Relaxed structures: Pnma SrZrO3(010) on Fd-3m Ge(110)

2 cells of SrZrO3(010) on 3 of Ge(110), with [001] along [001]; the film is strained by +3.0% and −2.1% in the plane and +0.0% along its normal. The learned potential PET-MAD placed the film on the substrate, for up to three pairs of terminations. DFT then relaxed up to 6 Å on each side of the interface, with the rest of the substrate held and the rest of the film rigid, and the same atoms of each slab alone.

The interface (66 Ge, 6 H, 60 O, 20 Sr and 20 Zr atoms), relaxed in r2SCAN+rVV10:
172
Lattice="0 5.658 0 -12.0024 0 0 0 0 56" pbc="T T F"
H -11.991 1.942 6.933
H -7.991 1.942 6.933
H -3.99 1.942 6.933
H -10.001 5.136 6.929
H -6 5.136 6.929
H -1.999 5.136 6.929
Ge -11.999 2.852 8.175
Ge -7.998 2.852 8.175
Ge -3.997 2.852 8.175
Ge -9.998 4.229 8.175
Ge -5.997 4.229 8.175
Ge -1.997 4.229 8.175
Ge -9.998 0.001 10.146
Ge -5.998 0.001 10.146
Ge -1.997 0.001 10.146
Ge -11.998 1.418 10.146
Ge -7.998 1.418 10.146
Ge -3.997 1.418 10.146
Ge -12.001 2.829 12.149
Ge -8 2.829 12.149
Ge -3.999 2.829 12.149
Ge -9.999 4.246 12.148
Ge -5.999 4.246 12.148
Ge -1.998 4.246 12.148
Ge -10.002 0 14.149
Ge -6.001 0 14.149
Ge -2 0 14.149
Ge -8.002 1.415 14.149
Ge -4.001 1.415 14.149
Ge 0 1.415 14.149
Ge -8.002 2.829 16.149
Ge -4.001 2.829 16.149
Ge 0 2.829 16.149
Ge -10.002 4.244 16.149
Ge -6.001 4.244 16.149
Ge -2 4.244 16.149
Ge -10.002 0 18.15
Ge -6.001 0 18.15
Ge -2 0 18.15
Ge -8.002 1.415 18.15
Ge -4.001 1.415 18.15
Ge 0 1.415 18.15
Ge -8.002 2.829 20.15
Ge -4.001 2.829 20.15
Ge 0 2.829 20.15
Ge -10.002 4.244 20.15
Ge -6.001 4.244 20.15
Ge -2 4.244 20.15
Ge -10.002 0 22.151
Ge -6.001 0 22.151
Ge -2 0 22.151
Ge -8.002 1.415 22.151
Ge -4.001 1.415 22.151
Ge 0 1.415 22.151
Ge -8.002 2.828 24.132
Ge -9.991 4.246 24.15
Ge -6.009 4.243 24.148
Ge -2.001 4.211 24.114
Ge -11.988 2.812 24.191
Ge -4.013 2.808 24.194
Ge -2.003 5.643 26.067
Ge -8.002 1.438 26.183
Ge -3.996 1.385 26.223
Ge -0.005 1.375 26.209
Ge -9.988 5.628 26.165
Ge -6.014 5.636 26.155
Ge -8.003 3.337 27.731
Ge -1.992 4.386 28.078
Ge -3.948 2.877 28.191
Ge -0.048 2.851 28.179
Ge -5.875 4.467 28.341
Ge -10.131 4.451 28.354
O -3.671 2.093 29.891
O -0.349 2.054 29.877
Zr -10.834 0.593 30.717
Zr -5.032 0.559 30.707
O -6.509 1.962 30.729
O -9.525 2.092 30.684
Zr -1.922 3.521 30.681
Zr -7.927 3.425 30.8
O -0.422 4.763 31.122
O -3.417 4.865 31.097
O -6.423 4.806 31.303
O -9.377 4.95 31.276
O -2.093 2.905 32.627
Sr -7.827 0.587 32.728
O -11.24 1.022 32.69
O -4.828 0.985 32.704
Sr -10.778 3.462 32.709
Sr -4.856 3.46 32.704
Sr -1.86 0.464 32.769
O -8.071 3.041 32.779
O -0.295 4.586 34.448
O -6.28 4.629 34.475
O -9.301 5.048 34.468
O -3.284 4.976 34.475
Zr -11.018 0.571 34.757
Zr -4.987 0.568 34.764
Zr -8.007 3.43 34.781
Zr -2.002 3.377 34.77
O -6.679 1.79 35.051
O -0.716 1.755 35.105
O -9.717 2.202 35.057
O -3.674 2.176 35.114
O -10.852 0.156 36.806
O -4.85 0.156 36.806
Sr -8.231 0.629 36.805
Sr -2.229 0.629 36.805
Sr -11.233 3.348 36.804
Sr -5.232 3.348 36.804
O -7.87 3.81 36.805
O -1.869 3.81 36.805
O -6.72 1.759 38.536
O -0.718 1.759 38.536
O -9.72 2.215 38.547
O -3.719 2.215 38.547
Zr -10.997 0.574 38.856
Zr -4.996 0.574 38.856
Zr -7.994 3.403 38.856
Zr -1.993 3.403 38.856
O -6.271 4.589 39.163
O -0.27 4.589 39.163
O -9.273 5.045 39.176
O -3.272 5.045 39.176
Sr -7.76 0.517 40.906
Sr -1.759 0.517 40.906
O -11.143 0.99 40.906
O -5.142 0.99 40.906
O -8.118 2.995 40.906
O -2.117 2.995 40.906
Sr -10.758 3.455 40.906
Sr -4.756 3.455 40.906
O -6.269 4.588 42.649
O -0.268 4.588 42.649
O -9.272 5.044 42.638
O -3.271 5.044 42.638
Zr -10.996 0.572 42.957
Zr -4.995 0.572 42.957
Zr -7.996 3.403 42.956
Zr -1.994 3.403 42.956
O -6.717 1.76 43.277
O -0.716 1.76 43.277
O -9.719 2.214 43.266
O -3.718 2.214 43.266
O -10.85 0.166 44.991
O -4.849 0.166 44.991
Sr -8.248 0.621 44.98
Sr -2.246 0.621 44.98
Sr -11.248 3.357 44.976
Sr -5.247 3.357 44.976
O -7.855 3.811 44.992
O -1.853 3.811 44.992
O -6.782 1.702 46.768
O -0.78 1.702 46.768
O -9.782 2.274 46.768
O -3.781 2.274 46.768
Zr -10.968 0.565 47.083
Zr -4.967 0.565 47.083
Zr -7.966 3.412 47.083
Zr -1.965 3.412 47.083
O -6.214 4.532 47.349
O -0.212 4.532 47.349
O -9.217 5.101 47.356
O -3.215 5.101 47.356
Sr -7.669 0.646 48.934
Sr -1.668 0.646 48.934
Sr -10.67 3.332 48.928
Sr -4.668 3.332 48.928
O -11.197 0.957 49.074
O -5.196 0.957 49.074
O -8.196 3.021 49.075
O -2.195 3.021 49.075

The strained slab of Pnma SrZrO3(010) alone (60 O, 20 Sr and 20 Zr atoms), relaxed in r2SCAN+rVV10:
100
Lattice="0 5.658 0 -12.0024 0 0 0 0 32" pbc="T T F"
O -6.615 1.76 6.694
O -0.614 1.761 6.694
O -9.615 2.019 6.698
O -3.614 2.019 6.699
Zr -10.96 0.546 6.986
Zr -4.959 0.546 6.986
Zr -7.958 3.235 6.986
Zr -1.957 3.235 6.985
O -6.412 4.63 7.22
O -0.411 4.63 7.219
O -9.412 4.81 7.219
O -3.412 4.809 7.218
Sr -7.825 0.39 8.825
Sr -1.825 0.391 8.824
Sr -10.825 3.391 8.827
Sr -4.824 3.391 8.826
O -11.079 0.883 8.934
O -5.079 0.883 8.935
O -8.074 2.897 8.934
O -2.072 2.898 8.934
O -6.283 4.509 10.661
O -0.281 4.509 10.661
O -9.284 4.931 10.653
O -3.283 4.931 10.653
Zr -11.009 0.472 10.997
Zr -5.008 0.472 10.997
Zr -8.01 3.311 10.995
Zr -2.009 3.311 10.995
O -6.692 1.687 11.32
O -0.691 1.687 11.32
O -9.694 2.096 11.316
O -3.693 2.096 11.316
O -10.851 0.062 13.024
O -4.85 0.062 13.024
Sr -8.23 0.535 13.024
Sr -2.228 0.535 13.024
Sr -11.232 3.254 13.023
Sr -5.231 3.254 13.023
O -7.869 3.716 13.023
O -1.868 3.716 13.023
O -6.719 1.664 14.755
O -0.718 1.664 14.755
O -9.72 2.12 14.766
O -3.718 2.12 14.766
Zr -10.997 0.479 15.074
Zr -4.995 0.479 15.074
Zr -7.994 3.308 15.074
Zr -1.992 3.308 15.074
O -6.27 4.495 15.382
O -0.269 4.495 15.382
O -9.272 4.95 15.394
O -3.271 4.95 15.394
Sr -7.76 0.422 17.125
Sr -1.758 0.422 17.125
O -11.142 0.895 17.125
O -5.141 0.895 17.125
O -8.117 2.901 17.124
O -2.116 2.901 17.124
Sr -10.757 3.36 17.124
Sr -4.755 3.36 17.124
O -6.268 4.493 18.867
O -0.267 4.493 18.867
O -9.271 4.95 18.856
O -3.27 4.95 18.856
Zr -10.995 0.478 19.175
Zr -4.994 0.478 19.175
Zr -7.995 3.308 19.174
Zr -1.994 3.308 19.174
O -6.717 1.666 19.495
O -0.715 1.666 19.495
O -9.718 2.12 19.484
O -3.717 2.12 19.484
O -10.849 0.072 21.21
O -4.848 0.072 21.21
Sr -8.247 0.526 21.199
Sr -2.246 0.526 21.199
Sr -11.248 3.262 21.194
Sr -5.246 3.262 21.194
O -7.854 3.716 21.21
O -1.853 3.716 21.21
O -6.781 1.607 22.986
O -0.78 1.607 22.986
O -9.781 2.179 22.986
O -3.78 2.179 22.986
Zr -10.967 0.47 23.302
Zr -4.966 0.47 23.302
Zr -7.965 3.318 23.302
Zr -1.964 3.318 23.302
O -6.213 4.437 23.568
O -0.211 4.437 23.568
O -9.216 5.007 23.575
O -3.215 5.007 23.575
Sr -10.669 3.238 25.147
Sr -4.668 3.238 25.147
Sr -7.668 0.551 25.152
Sr -1.667 0.551 25.152
O -11.196 0.863 25.293
O -5.195 0.863 25.293
O -8.195 2.926 25.294
O -2.194 2.926 25.294

The interface (66 Ge, 6 H, 60 O, 20 Sr and 20 Zr atoms), relaxed in r2SCAN+rVV10:
172
Lattice="0 5.658 0 -12.0024 0 0 0 0 56" pbc="T T F"
H -11.991 1.942 6.67
H -7.991 1.942 6.67
H -3.99 1.942 6.67
H -10.001 5.136 6.666
H -6 5.136 6.666
H -1.999 5.136 6.666
Ge -11.999 2.852 7.912
Ge -7.998 2.852 7.912
Ge -3.997 2.852 7.912
Ge -9.998 4.229 7.911
Ge -5.997 4.229 7.911
Ge -1.997 4.229 7.911
Ge -9.998 0.001 9.883
Ge -5.998 0.001 9.883
Ge -1.997 0.001 9.883
Ge -11.998 1.418 9.883
Ge -7.998 1.418 9.883
Ge -3.997 1.418 9.883
Ge -12.001 2.829 11.886
Ge -8 2.829 11.886
Ge -3.999 2.829 11.886
Ge -9.999 4.246 11.885
Ge -5.999 4.246 11.885
Ge -1.998 4.246 11.885
Ge -10.002 0 13.886
Ge -6.001 0 13.886
Ge -2 0 13.886
Ge -8.002 1.415 13.886
Ge -4.001 1.415 13.886
Ge 0 1.415 13.886
Ge -8.002 2.829 15.886
Ge -4.001 2.829 15.886
Ge 0 2.829 15.886
Ge -10.002 4.244 15.886
Ge -6.001 4.244 15.886
Ge -2 4.244 15.886
Ge -10.002 0 17.887
Ge -6.001 0 17.887
Ge -2 0 17.887
Ge -8.002 1.415 17.887
Ge -4.001 1.415 17.887
Ge 0 1.415 17.887
Ge -8.002 2.829 19.887
Ge -4.001 2.829 19.887
Ge 0 2.829 19.887
Ge -10.002 4.244 19.887
Ge -6.001 4.244 19.887
Ge -2 4.244 19.887
Ge -10.002 0 21.888
Ge -6.001 0 21.888
Ge -2 0 21.888
Ge -8.002 1.415 21.888
Ge -4.001 1.415 21.888
Ge 0 1.415 21.888
Ge -4.022 2.905 23.845
Ge -10.017 4.153 23.842
Ge -7.973 2.84 23.862
Ge -1.994 4.239 23.873
Ge -0.021 2.701 23.974
Ge -6.01 4.39 23.998
Ge -8.189 1.556 25.942
Ge -9.895 5.402 25.919
Ge -2.21 5.521 25.95
Ge -0.007 1.09 25.998
Ge -3.887 1.699 25.95
Ge -5.988 0.315 26.053
Ge -9.226 3.383 27.429
Ge -3.232 3.71 27.457
Ge -11.454 2.361 27.981
Ge -5.42 4.87 28.152
Ge -7.077 3.074 28.751
Ge -1.135 3.972 28.905
O -7.32 3.31 30.639
O -1.376 3.264 30.668
Sr -6.791 0.709 30.807
Sr -0.819 0.878 30.794
O -10.339 1.215 30.79
O -4.369 1.277 30.824
Sr -9.896 3.599 30.782
Sr -3.926 3.613 30.796
O -11.419 4.774 32.428
O -8.402 5.287 32.448
O -2.385 5.324 32.438
O -5.418 4.78 32.456
Zr -10.141 0.797 32.714
Zr -4.131 0.814 32.724
Zr -7.152 3.624 32.786
Zr -1.157 3.665 32.79
O -8.908 2.485 33.043
O -11.938 1.981 33.06
O -5.948 1.962 33.084
O -2.901 2.499 33.08
O -10.031 0.399 34.824
O -4.024 0.398 34.832
Sr -7.424 0.86 34.828
Sr -1.421 0.881 34.825
Sr -10.407 3.582 34.816
Sr -4.413 3.589 34.828
O -7.045 4.049 34.801
O -1.03 4.066 34.805
O -11.895 1.998 36.539
O -5.893 1.998 36.539
O -8.894 2.454 36.55
O -2.893 2.454 36.55
Zr -10.171 0.813 36.859
Zr -4.17 0.813 36.859
Zr -7.168 3.642 36.859
Zr -1.167 3.642 36.859
O -11.446 4.829 37.166
O -5.445 4.829 37.166
O -8.447 5.284 37.178
O -2.446 5.284 37.178
Sr -6.934 0.756 38.909
Sr -0.933 0.756 38.909
O -10.317 1.229 38.909
O -4.315 1.229 38.909
O -7.292 3.235 38.909
O -1.29 3.235 38.909
Sr -9.931 3.694 38.908
Sr -3.93 3.694 38.908
O -8.446 5.284 40.641
O -2.445 5.284 40.641
O -11.444 4.827 40.652
O -5.443 4.827 40.652
Zr -10.17 0.811 40.96
Zr -4.169 0.811 40.96
Zr -7.17 3.642 40.959
Zr -1.168 3.642 40.959
O -11.892 2 41.279
O -5.891 2 41.279
O -8.893 2.454 41.268
O -2.892 2.454 41.268
O -10.025 0.396 43.01
O -4.024 0.396 43.01
Sr -7.404 0.869 43.01
Sr -1.403 0.869 43.01
Sr -10.407 3.588 43.009
Sr -4.405 3.588 43.009
O -7.043 4.05 43.009
O -1.042 4.05 43.009
O -11.895 1.998 44.74
O -5.893 1.998 44.74
O -8.894 2.454 44.751
O -2.893 2.454 44.751
Zr -10.186 0.805 45.043
Zr -4.185 0.805 45.043
Zr -7.185 3.649 45.044
Zr -1.184 3.649 45.044
O -11.448 4.826 45.37
O -5.446 4.826 45.37
O -8.448 5.283 45.38
O -2.447 5.283 45.38
O -10.271 1.207 47.102
O -4.269 1.207 47.102
O -7.259 3.243 47.102
O -1.258 3.243 47.102
Sr -6.986 0.733 47.209
Sr -0.984 0.733 47.209
Sr -9.985 3.722 47.206
Sr -3.984 3.722 47.206
O -11.576 4.946 48.827
O -5.575 4.946 48.827
O -8.575 5.16 48.826
O -2.574 5.16 48.826
Zr -10.133 0.881 49.053
Zr -4.132 0.881 49.053
Zr -7.131 3.568 49.053
Zr -1.13 3.568 49.053
O -11.816 2.071 49.331
O -5.815 2.071 49.331
O -8.815 2.377 49.326
O -2.814 2.377 49.326

The strained slab of Pnma SrZrO3(010) alone (60 O, 20 Sr and 20 Zr atoms), relaxed in r2SCAN+rVV10:
100
Lattice="0 5.658 0 -12.0024 0 0 0 0 32" pbc="T T F"
O -10.379 1.171 6.705
O -4.378 1.171 6.705
O -7.377 3.244 6.705
O -1.376 3.244 6.705
Sr -6.854 0.866 6.855
Sr -0.853 0.866 6.855
Sr -9.854 3.55 6.857
Sr -3.853 3.55 6.857
O -11.395 4.748 8.431
O -5.394 4.748 8.431
O -8.395 5.325 8.428
O -2.394 5.325 8.428
Zr -10.15 0.783 8.697
Zr -4.149 0.783 8.697
Zr -7.149 3.633 8.697
Zr -1.148 3.633 8.697
O -11.966 1.923 9.008
O -5.965 1.923 9.008
O -8.965 2.492 9.008
O -2.964 2.492 9.008
O -10.044 0.388 10.78
O -4.043 0.388 10.78
Sr -7.434 0.844 10.802
Sr -1.433 0.844 10.802
Sr -10.433 3.572 10.804
Sr -4.432 3.572 10.804
O -7.05 4.028 10.78
O -1.049 4.028 10.78
O -11.907 1.978 12.504
O -5.906 1.978 12.504
O -8.906 2.434 12.515
O -2.905 2.434 12.515
Zr -10.184 0.793 12.824
Zr -4.182 0.793 12.824
Zr -7.18 3.622 12.823
Zr -1.179 3.622 12.823
O -11.458 4.809 13.131
O -5.457 4.809 13.131
O -8.459 5.264 13.143
O -2.458 5.264 13.143
Sr -6.947 0.736 14.874
Sr -0.945 0.736 14.874
O -10.329 1.21 14.874
O -4.328 1.21 14.874
O -7.304 3.215 14.873
O -1.303 3.215 14.873
Sr -9.944 3.675 14.873
Sr -3.942 3.675 14.873
O -11.456 4.807 16.617
O -5.455 4.807 16.617
O -8.458 5.264 16.605
O -2.457 5.264 16.605
Zr -10.182 0.792 16.924
Zr -4.181 0.792 16.924
Zr -7.182 3.622 16.923
Zr -1.181 3.622 16.923
O -11.905 1.98 17.244
O -5.903 1.98 17.244
O -8.905 2.434 17.233
O -2.904 2.434 17.233
O -10.038 0.376 18.975
O -4.037 0.376 18.975
Sr -7.417 0.849 18.974
Sr -1.415 0.849 18.974
Sr -10.419 3.568 18.973
Sr -4.418 3.568 18.973
O -7.056 4.03 18.974
O -1.055 4.03 18.974
O -11.907 1.978 20.705
O -5.906 1.978 20.705
O -8.906 2.434 20.716
O -2.905 2.434 20.716
Zr -10.198 0.785 21.008
Zr -4.197 0.785 21.008
Zr -7.197 3.629 21.009
Zr -1.196 3.629 21.009
O -11.46 4.806 21.335
O -5.459 4.806 21.335
O -8.46 5.263 21.345
O -2.459 5.263 21.345
O -10.283 1.187 23.067
O -4.282 1.187 23.067
O -7.271 3.224 23.066
O -1.27 3.224 23.066
Sr -6.998 0.713 23.174
Sr -0.997 0.713 23.174
Sr -9.997 3.702 23.171
Sr -3.996 3.702 23.171
O -11.588 4.926 24.791
O -5.587 4.926 24.791
O -8.587 5.14 24.791
O -2.586 5.14 24.791
Zr -10.145 0.861 25.018
Zr -4.144 0.861 25.018
Zr -7.144 3.548 25.018
Zr -1.143 3.548 25.018
O -11.828 2.051 25.295
O -5.827 2.051 25.295
O -8.828 2.357 25.291
O -2.826 2.357 25.291
